Relaxed structures: InAs0.25P0.75/In0.6875Al0.3125As0.3125P0.6875 on InAs0.25P0.75(001)

Each layer is strained to the substrate's lattice, and an alloy is one quasirandom cell.

Bulk In0.6875Al0.3125As0.3125P0.6875, strained in its (001) plane (5 Al, 5 As, 11 In and 11 P atoms), relaxed in r2SCAN+rVV10:
32
Lattice="8.3934 0 0 0 8.3934 0 0 0 11.3307" pbc="T T T"
In 8.389 0.036 0.839
Al 0.05 4.165 0.802
In 4.156 4.21 0.765
Al 4.198 8.387 0.828
P 2.215 0.095 2.192
P 6.175 0.098 2.187
P 2.009 4.095 2.168
As 6.389 4.098 2.158
Al 2.119 2.108 3.522
Al 6.271 2.065 3.548
In 2.118 6.278 3.536
In 6.274 6.324 3.552
P 8.392 2.067 4.755
P 4.197 2.2 4.839
P 0 6.314 4.927
P 4.197 6.197 5.01
In 0.003 0.03 6.315
In 4.194 0.037 6.3
Al 4.241 4.167 6.258
In 8.35 4.159 6.273
As 2.216 4.199 7.662
P 6.174 4.197 7.665
P 2.097 8.391 7.745
P 6.297 8.392 7.752
In 2.12 2.073 9.178
In 6.27 2.118 9.153
In 2.156 6.324 9.233
In 6.235 6.28 9.207
As 4.2 1.981 10.723
As 8.391 2.201 10.679
As 0 6.199 10.742
P 4.199 6.417 10.779

A superlattice of the two layers (9 Al, 12 As, 39 In and 36 P atoms), relaxed in r2SCAN:
96
Lattice="8.3934 0 0 0 8.3934 0 0 0 34.8061" pbc="T T T"
In 4.222 0.034 0.669
In 8.359 0.05 0.717
In 4.194 4.148 0.718
In 8.388 4.134 0.705
As 2.11 0.017 2.213
P 6.275 0.015 2.194
P 2.096 4.17 2.188
P 6.291 4.17 2.187
In 2.14 2.141 3.728
In 6.251 2.096 3.681
In 2.098 6.244 3.696
In 6.291 6.287 3.653
P 4.207 2.103 5.217
As 8.381 2.1 5.211
P 4.205 6.283 5.153
P 8.381 6.284 5.151
In 4.203 4.216 6.664
In 8.387 4.253 6.7
In 0 8.329 6.69
In 4.197 8.368 6.654
P 2.108 4.223 8.147
P 6.286 4.223 8.146
P 2.106 8.362 8.148
P 6.287 8.363 8.147
In 2.101 2.097 9.582
In 6.295 2.104 9.57
In 2.105 6.292 9.665
In 6.29 6.285 9.653
As 4.206 2.103 11.15
As 8.387 2.119 11.145
P 4.206 6.289 11.127
P 8.387 6.273 11.127
In 4.247 8.333 12.643
In 8.346 8.34 12.616
In 0 4.25 12.7
In 4.203 4.258 12.665
As 2.087 8.35 14.126
P 2.124 4.243 14.157
P 6.277 4.238 14.165
P 6.31 8.35 14.156
In 2.143 2.124 15.58
In 6.259 2.093 15.568
In 2.103 6.273 15.724
In 6.3 6.297 15.706
P 4.2 1.988 17.081
As 0.006 2.201 17.087
P 0.007 6.207 17.212
P 4.201 6.411 17.202
Al 4.193 0.053 18.507
Al 0.048 4.2 18.516
In 4.172 4.156 18.465
In 0.012 0.018 18.563
P 2.23 0.11 19.91
P 6.171 0.115 19.887
P 2.017 4.095 19.876
As 6.391 4.098 19.881
Al 2.117 2.117 21.25
Al 6.278 2.068 21.277
In 2.133 6.282 21.252
In 6.261 6.335 21.263
P 0.001 2.072 22.496
P 4.2 2.204 22.574
P 0 6.322 22.64
P 4.2 6.204 22.749
In 4.195 0.042 24.05
Al 4.243 4.171 24.001
In 8.35 4.172 24.011
In 0.005 0.03 24.058
As 2.216 4.203 25.413
P 6.173 4.202 25.417
P 6.298 0.002 25.511
P 2.097 8.392 25.505
In 2.122 2.078 26.945
In 6.265 2.125 26.919
In 2.157 6.323 27.001
In 6.231 6.281 26.975
As 4.198 1.984 28.509
As 8.389 2.212 28.45
As 8.391 6.192 28.514
P 4.197 6.414 28.562
In 8.381 0.038 29.929
Al 0.049 4.165 29.928
In 4.15 4.21 29.9
Al 4.198 8.383 29.954
P 2.191 0.089 31.299
P 6.191 0.089 31.312
P 2 4.098 31.317
As 6.389 4.096 31.296
Al 2.097 2.085 32.655
Al 6.281 2.056 32.687
In 2.082 6.298 32.685
In 6.299 6.32 32.704
P 4.188 2.111 33.937
P 8.389 2.071 33.931
P 4.189 6.273 34.117
P 8.39 6.303 34.148
